Relaxed structures from a DFT study of CF2C(O)CC(CF3)O adsorbed on Rh(211)

They can include metastable forms and reference structures, such as a clean host or a free molecule. Learned potentials proposed many of the starting structures, and made any amorphous part.

A slab (C5F5O2Rh120), relaxed in rev-vdW-DF2 with the first 60 atoms held:
132
Lattice="13.4753 0 0 -2.6951 13.2031 0 0 0 25" pbc="T T F"
Rh 6.738 0 6
Rh -0.27 1.32 6
Rh 6.199 2.641 6
Rh -0.808 3.961 6
Rh 5.66 5.281 6
Rh -1.347 6.601 6
Rh 5.121 7.922 6
Rh -1.887 9.242 6
Rh 4.582 10.562 6
Rh -2.426 11.883 6
Rh 2.156 0.44 6.778
Rh 8.624 1.76 6.778
Rh 1.617 3.081 6.778
Rh 8.085 4.401 6.778
Rh 1.078 5.721 6.778
Rh 7.546 7.042 6.778
Rh 0.539 8.362 6.778
Rh 7.007 9.682 6.778
Rh 0 11.002 6.778
Rh 6.468 12.323 6.778
Rh 11.05 0.88 7.556
Rh 4.043 2.2 7.556
Rh 10.511 3.521 7.556
Rh 3.504 4.841 7.556
Rh 9.972 6.161 7.556
Rh 2.965 7.482 7.556
Rh 9.433 8.802 7.556
Rh 2.426 10.122 7.556
Rh 8.894 11.443 7.556
Rh 1.887 12.763 7.556
Rh 0 0 8.334
Rh 6.468 1.32 8.334
Rh -0.539 2.641 8.334
Rh 5.929 3.961 8.334
Rh -1.078 5.281 8.334
Rh 5.39 6.601 8.334
Rh -1.617 7.922 8.334
Rh 4.851 9.242 8.334
Rh -2.156 10.562 8.334
Rh 4.312 11.883 8.334
Rh 8.894 0.44 9.112
Rh 1.887 1.76 9.112
Rh 8.355 3.081 9.112
Rh 1.347 4.401 9.112
Rh 7.816 5.721 9.112
Rh 0.808 7.042 9.112
Rh 7.277 8.362 9.112
Rh 0.27 9.682 9.112
Rh 6.738 11.002 9.112
Rh -0.269 12.323 9.112
Rh 4.312 0.88 9.89
Rh 10.78 2.2 9.89
Rh 3.773 3.521 9.89
Rh 10.241 4.841 9.89
Rh 3.234 6.161 9.89
Rh 9.702 7.482 9.89
Rh 2.695 8.802 9.89
Rh 9.163 10.122 9.89
Rh 2.156 11.443 9.89
Rh 8.624 12.763 9.89
Rh 13.188 1.319 10.649
Rh 6.179 2.636 10.648
Rh 5.637 5.277 10.644
Rh 11.573 9.24 10.648
Rh 12.65 3.961 10.653
Rh 12.108 6.6 10.651
Rh 5.098 7.927 10.659
Rh 4.56 10.55 10.662
Rh 11.029 11.879 10.65
Rh 4.018 13.193 10.655
Rh 2.124 0.433 11.396
Rh 8.592 1.752 11.391
Rh 1.586 3.081 11.398
Rh 8.049 4.397 11.393
Rh 1.049 5.722 11.398
Rh 7.51 7.043 11.406
Rh 0.507 8.355 11.403
Rh 6.961 9.664 11.427
Rh -0.03 10.995 11.392
Rh 6.436 12.308 11.395
Rh 11.05 0.881 12.171
Rh 4.038 2.203 12.177
Rh 10.509 3.522 12.172
Rh 3.501 4.846 12.183
Rh 9.972 6.164 12.168
Rh 2.961 7.479 12.177
Rh 9.405 8.795 12.188
Rh 2.415 10.116 12.178
Rh 8.893 11.436 12.173
Rh 1.883 12.76 12.188
Rh 13.471 0.015 13.024
Rh 6.47 1.329 13.032
Rh -0.539 2.643 13.031
Rh 5.936 3.955 13.03
Rh -1.077 5.277 13.029
Rh 5.402 6.579 12.954
Rh 11.853 7.926 13.025
Rh 11.301 10.577 13.025
Rh 4.328 11.902 13
Rh 4.878 9.26 13.164
Rh 8.893 0.451 13.694
Rh 1.864 1.763 13.691
Rh 8.345 3.074 13.693
Rh 1.354 4.424 13.694
Rh 7.828 5.706 13.686
Rh 0.797 7.04 13.705
Rh 0.202 9.695 13.686
Rh 6.771 11.032 13.704
Rh -0.271 12.322 13.694
Rh 7.289 8.329 13.889
Rh 4.241 0.897 14.411
Rh 10.732 2.196 14.41
Rh 3.717 3.497 14.412
Rh 10.202 4.816 14.409
Rh 9.706 7.447 14.42
Rh 9.152 10.134 14.424
Rh 2.088 11.441 14.431
Rh 8.59 12.773 14.413
Rh 3.209 6.144 14.474
Rh 2.555 8.778 14.504
C 4.495 9.061 15.143
C 5.272 7.912 15.625
O 4.798 6.741 15.746
O 3.628 11.287 15.711
C 6.735 8.155 15.861
C 3.772 9.995 15.968
F 7.332 7.143 16.556
F 6.957 9.31 16.582
C 3.484 9.687 17.445
F 3.499 8.361 17.716
F 2.276 10.17 17.809
F 4.417 10.274 18.232

A slab (C5F5O2Rh120), relaxed in rev-vdW-DF2 with the first 60 atoms held:
132
Lattice="13.4753 0 0 -2.6951 13.2031 0 0 0 25" pbc="T T F"
Rh 6.738 0 6
Rh -0.27 1.32 6
Rh 6.199 2.641 6
Rh -0.808 3.961 6
Rh 5.66 5.281 6
Rh -1.347 6.601 6
Rh 5.121 7.922 6
Rh -1.887 9.242 6
Rh 4.582 10.562 6
Rh -2.426 11.883 6
Rh 2.156 0.44 6.778
Rh 8.624 1.76 6.778
Rh 1.617 3.081 6.778
Rh 8.085 4.401 6.778
Rh 1.078 5.721 6.778
Rh 7.546 7.042 6.778
Rh 0.539 8.362 6.778
Rh 7.007 9.682 6.778
Rh 0 11.002 6.778
Rh 6.468 12.323 6.778
Rh 11.05 0.88 7.556
Rh 4.043 2.2 7.556
Rh 10.511 3.521 7.556
Rh 3.504 4.841 7.556
Rh 9.972 6.161 7.556
Rh 2.965 7.482 7.556
Rh 9.433 8.802 7.556
Rh 2.426 10.122 7.556
Rh 8.894 11.443 7.556
Rh 1.887 12.763 7.556
Rh 0 0 8.334
Rh 6.468 1.32 8.334
Rh -0.539 2.641 8.334
Rh 5.929 3.961 8.334
Rh -1.078 5.281 8.334
Rh 5.39 6.601 8.334
Rh -1.617 7.922 8.334
Rh 4.851 9.242 8.334
Rh -2.156 10.562 8.334
Rh 4.312 11.883 8.334
Rh 8.894 0.44 9.112
Rh 1.887 1.76 9.112
Rh 8.355 3.081 9.112
Rh 1.347 4.401 9.112
Rh 7.816 5.721 9.112
Rh 0.808 7.042 9.112
Rh 7.277 8.362 9.112
Rh 0.27 9.682 9.112
Rh 6.738 11.002 9.112
Rh -0.269 12.323 9.112
Rh 4.312 0.88 9.89
Rh 10.78 2.2 9.89
Rh 3.773 3.521 9.89
Rh 10.241 4.841 9.89
Rh 3.234 6.161 9.89
Rh 9.702 7.482 9.89
Rh 2.695 8.802 9.89
Rh 9.163 10.122 9.89
Rh 2.156 11.443 9.89
Rh 8.624 12.763 9.89
Rh 13.183 1.311 10.643
Rh 11.569 9.235 10.647
Rh 4.565 10.56 10.65
Rh 11.028 11.878 10.648
Rh 6.179 2.637 10.651
Rh 12.644 3.96 10.655
Rh 5.638 5.279 10.651
Rh 12.109 6.585 10.662
Rh 5.104 7.921 10.652
Rh 4.024 13.2 10.653
Rh 2.123 0.433 11.39
Rh 8.595 1.758 11.395
Rh 1.582 3.078 11.393
Rh 8.052 4.396 11.401
Rh 1.025 5.721 11.431
Rh 7.514 7.038 11.398
Rh 0.508 8.349 11.402
Rh 6.975 9.678 11.398
Rh -0.034 10.993 11.391
Rh 6.439 12.322 11.4
Rh 11.047 0.888 12.188
Rh 4.044 2.201 12.174
Rh 10.504 3.515 12.175
Rh 3.499 4.842 12.173
Rh 9.962 6.163 12.164
Rh 2.943 7.478 12.187
Rh 9.434 8.808 12.181
Rh 2.427 10.123 12.171
Rh 8.887 11.445 12.182
Rh 1.884 12.763 12.173
Rh 0.006 -0.001 13.034
Rh 6.467 1.31 13.034
Rh -0.52 2.626 12.981
Rh 5.93 3.964 13.026
Rh 5.376 6.617 13.027
Rh 11.84 7.937 12.98
Rh 4.848 9.25 13.027
Rh -2.156 10.574 13.028
Rh 4.316 11.883 13.031
Rh -1.069 5.262 13.187
Rh 8.906 0.465 13.698
Rh 1.888 1.754 13.693
Rh 8.316 3.06 13.704
Rh 1.378 4.376 13.705
Rh 7.768 5.737 13.703
Rh 7.271 8.36 13.701
Rh 0.263 9.701 13.686
Rh 6.724 11.002 13.696
Rh -0.281 12.323 13.691
Rh 0.793 7.055 13.772
Rh 4.263 0.863 14.412
Rh 3.742 3.501 14.414
Rh 10.099 4.831 14.388
Rh 3.216 6.151 14.417
Rh 2.664 8.812 14.414
Rh 9.109 10.129 14.419
Rh 2.106 11.442 14.411
Rh 8.571 12.74 14.417
Rh 10.803 2.199 14.463
Rh 9.679 7.485 14.473
C 11.896 5.231 15.289
C -1.35 6.632 15.699
O -0.223 7.201 15.651
O 11.938 2.936 16.005
C 12.301 4.148 16.136
C 10.906 7.425 16.125
F 11.239 8.654 16.605
F 0.996 4.697 16.977
F 10.199 6.784 17.12
C -0.273 4.4 17.368
F -0.729 5.447 18.097
F -0.216 3.327 18.167

A slab (C5F5O2Rh120), relaxed in rev-vdW-DF2 with the first 60 atoms held:
132
Lattice="13.4753 0 0 -2.6951 13.2031 0 0 0 25" pbc="T T F"
Rh 6.738 0 6
Rh -0.27 1.32 6
Rh 6.199 2.641 6
Rh -0.808 3.961 6
Rh 5.66 5.281 6
Rh -1.347 6.601 6
Rh 5.121 7.922 6
Rh -1.887 9.242 6
Rh 4.582 10.562 6
Rh -2.426 11.883 6
Rh 2.156 0.44 6.778
Rh 8.624 1.76 6.778
Rh 1.617 3.081 6.778
Rh 8.085 4.401 6.778
Rh 1.078 5.721 6.778
Rh 7.546 7.042 6.778
Rh 0.539 8.362 6.778
Rh 7.007 9.682 6.778
Rh 0 11.002 6.778
Rh 6.468 12.323 6.778
Rh 11.05 0.88 7.556
Rh 4.043 2.2 7.556
Rh 10.511 3.521 7.556
Rh 3.504 4.841 7.556
Rh 9.972 6.161 7.556
Rh 2.965 7.482 7.556
Rh 9.433 8.802 7.556
Rh 2.426 10.122 7.556
Rh 8.894 11.443 7.556
Rh 1.887 12.763 7.556
Rh 0 0 8.334
Rh 6.468 1.32 8.334
Rh -0.539 2.641 8.334
Rh 5.929 3.961 8.334
Rh -1.078 5.281 8.334
Rh 5.39 6.601 8.334
Rh -1.617 7.922 8.334
Rh 4.851 9.242 8.334
Rh -2.156 10.562 8.334
Rh 4.312 11.883 8.334
Rh 8.894 0.44 9.112
Rh 1.887 1.76 9.112
Rh 8.355 3.081 9.112
Rh 1.347 4.401 9.112
Rh 7.816 5.721 9.112
Rh 0.808 7.042 9.112
Rh 7.277 8.362 9.112
Rh 0.27 9.682 9.112
Rh 6.738 11.002 9.112
Rh -0.269 12.323 9.112
Rh 4.312 0.88 9.89
Rh 10.78 2.2 9.89
Rh 3.773 3.521 9.89
Rh 10.241 4.841 9.89
Rh 3.234 6.161 9.89
Rh 9.702 7.482 9.89
Rh 2.695 8.802 9.89
Rh 9.163 10.122 9.89
Rh 2.156 11.443 9.89
Rh 8.624 12.763 9.89
Rh 6.715 0.002 10.639
Rh 13.187 1.313 10.649
Rh 6.177 2.645 10.649
Rh 12.646 3.957 10.649
Rh 12.107 6.601 10.65
Rh -1.886 9.244 10.638
Rh 4.56 10.56 10.647
Rh 11.044 11.877 10.644
Rh 5.629 5.291 10.675
Rh 5.098 7.918 10.674
Rh 2.128 0.427 11.389
Rh 8.588 1.754 11.39
Rh 1.581 3.069 11.39
Rh 8.044 4.408 11.395
Rh 1.044 5.72 11.4
Rh 7.495 7.05 11.425
Rh 0.517 8.355 11.396
Rh 6.97 9.681 11.405
Rh -0.023 10.992 11.398
Rh 6.434 12.313 11.398
Rh 11.04 0.875 12.162
Rh 4.04 2.194 12.169
Rh 10.501 3.525 12.166
Rh 3.497 4.842 12.175
Rh 9.963 6.175 12.174
Rh 2.95 7.479 12.19
Rh 9.431 8.815 12.171
Rh 2.44 10.106 12.197
Rh 8.882 11.44 12.173
Rh 1.888 12.751 12.183
Rh 6.465 1.336 13.034
Rh 12.915 2.618 13.023
Rh 5.926 3.968 13.031
Rh 12.381 5.271 13.021
Rh -1.619 7.936 13.031
Rh -2.156 10.563 13.026
Rh 4.308 11.919 12.972
Rh -2.687 13.192 13.029
Rh 4.87 9.241 13.083
Rh 5.364 6.572 13.314
Rh 8.882 0.471 13.687
Rh 1.862 1.74 13.678
Rh 8.34 3.083 13.692
Rh 1.284 4.377 13.674
Rh 7.832 5.7 13.699
Rh 0.76 7.05 13.69
Rh 0.266 9.666 13.694
Rh -0.272 12.307 13.689
Rh 7.289 8.413 13.791
Rh 6.756 11.089 13.814
Rh 4.247 0.866 14.406
Rh 10.728 2.211 14.406
Rh 3.685 3.468 14.399
Rh 10.198 4.83 14.407
Rh 3.073 5.98 14.446
Rh 9.668 7.481 14.408
Rh 9.171 10.139 14.424
Rh 2.121 11.458 14.434
Rh 8.623 12.816 14.41
Rh 2.63 8.824 14.555
C 5.658 8.627 14.956
C 5.097 7.324 15.349
C 5.134 9.883 15.506
O 3.746 7.36 15.712
O 3.891 10.086 15.798
C 6.144 10.964 15.752
F 7.131 6.382 16.315
F 5.597 12.087 16.3
C 5.805 6.603 16.515
F 7.138 10.559 16.627
F 5.24 5.405 16.781
F 5.705 7.36 17.636

A slab (C5F5O2Rh120), relaxed in rev-vdW-DF2 with the first 60 atoms held:
132
Lattice="13.4753 0 0 -2.6951 13.2031 0 0 0 25" pbc="T T F"
Rh 6.738 0 6
Rh -0.27 1.32 6
Rh 6.199 2.641 6
Rh -0.808 3.961 6
Rh 5.66 5.281 6
Rh -1.347 6.601 6
Rh 5.121 7.922 6
Rh -1.887 9.242 6
Rh 4.582 10.562 6
Rh -2.426 11.883 6
Rh 2.156 0.44 6.778
Rh 8.624 1.76 6.778
Rh 1.617 3.081 6.778
Rh 8.085 4.401 6.778
Rh 1.078 5.721 6.778
Rh 7.546 7.042 6.778
Rh 0.539 8.362 6.778
Rh 7.007 9.682 6.778
Rh 0 11.002 6.778
Rh 6.468 12.323 6.778
Rh 11.05 0.88 7.556
Rh 4.043 2.2 7.556
Rh 10.511 3.521 7.556
Rh 3.504 4.841 7.556
Rh 9.972 6.161 7.556
Rh 2.965 7.482 7.556
Rh 9.433 8.802 7.556
Rh 2.426 10.122 7.556
Rh 8.894 11.443 7.556
Rh 1.887 12.763 7.556
Rh 0 0 8.334
Rh 6.468 1.32 8.334
Rh -0.539 2.641 8.334
Rh 5.929 3.961 8.334
Rh -1.078 5.281 8.334
Rh 5.39 6.601 8.334
Rh -1.617 7.922 8.334
Rh 4.851 9.242 8.334
Rh -2.156 10.562 8.334
Rh 4.312 11.883 8.334
Rh 8.894 0.44 9.112
Rh 1.887 1.76 9.112
Rh 8.355 3.081 9.112
Rh 1.347 4.401 9.112
Rh 7.816 5.721 9.112
Rh 0.808 7.042 9.112
Rh 7.277 8.362 9.112
Rh 0.27 9.682 9.112
Rh 6.738 11.002 9.112
Rh -0.269 12.323 9.112
Rh 4.312 0.88 9.89
Rh 10.78 2.2 9.89
Rh 3.773 3.521 9.89
Rh 10.241 4.841 9.89
Rh 3.234 6.161 9.89
Rh 9.702 7.482 9.89
Rh 2.695 8.802 9.89
Rh 9.163 10.122 9.89
Rh 2.156 11.443 9.89
Rh 8.624 12.763 9.89
Rh 13.192 1.319 10.645
Rh -0.805 3.962 10.631
Rh 12.117 6.598 10.645
Rh 11.029 11.879 10.65
Rh 6.717 0.004 10.674
Rh 6.175 2.636 10.664
Rh 5.641 5.274 10.659
Rh 5.102 7.916 10.651
Rh 11.568 9.236 10.653
Rh 4.566 10.562 10.651
Rh 2.122 0.433 11.393
Rh 8.598 1.756 11.396
Rh 1.592 3.075 11.391
Rh 8.047 4.398 11.402
Rh 1.049 5.714 11.395
Rh 7.515 7.022 11.409
Rh 0.507 8.355 11.389
Rh 6.973 9.668 11.394
Rh -0.033 10.996 11.391
Rh 6.431 12.327 11.418
Rh 11.036 0.872 12.176
Rh 4.033 2.195 12.184
Rh 10.528 3.526 12.155
Rh 3.499 4.841 12.181
Rh 9.949 6.154 12.176
Rh 2.957 7.483 12.176
Rh 9.425 8.79 12.172
Rh 2.422 10.126 12.175
Rh 8.886 11.436 12.169
Rh 1.888 12.774 12.19
Rh 13.465 -0.001 13.023
Rh -0.541 2.65 13.02
Rh 12.377 5.29 13.017
Rh 5.381 6.616 13.006
Rh 11.85 7.92 13.037
Rh 4.848 9.242 13.038
Rh 11.315 10.562 13.034
Rh 4.305 11.869 13.022
Rh 6.467 1.348 13.146
Rh 5.889 3.972 13.118
Rh 1.845 1.756 13.687
Rh 8.428 3.054 13.688
Rh 1.315 4.404 13.69
Rh 0.781 7.039 13.687
Rh 7.265 8.35 13.696
Rh 0.247 9.676 13.684
Rh 6.73 10.98 13.691
Rh -0.299 12.314 13.687
Rh 8.894 0.402 13.772
Rh 7.784 5.686 13.833
Rh 4.194 0.827 14.439
Rh 10.803 2.185 14.404
Rh 3.636 3.501 14.447
Rh 10.228 4.826 14.415
Rh 3.15 6.179 14.415
Rh 9.652 7.475 14.414
Rh 2.626 8.795 14.409
Rh 9.116 10.103 14.408
Rh 2.085 11.416 14.414
Rh 8.609 12.732 14.41
C 6.995 2.464 14.995
C 6.184 3.68 15.279
C 6.974 4.972 15.586
O 8.136 0.493 15.714
C 7.296 1.42 15.931
O 4.995 3.566 15.873
F 6.151 5.899 16.167
F 7.968 4.725 16.532
F 5.329 0.942 17.211
C 6.629 1.347 17.327
F 6.636 2.543 17.943
F 7.254 0.462 18.116
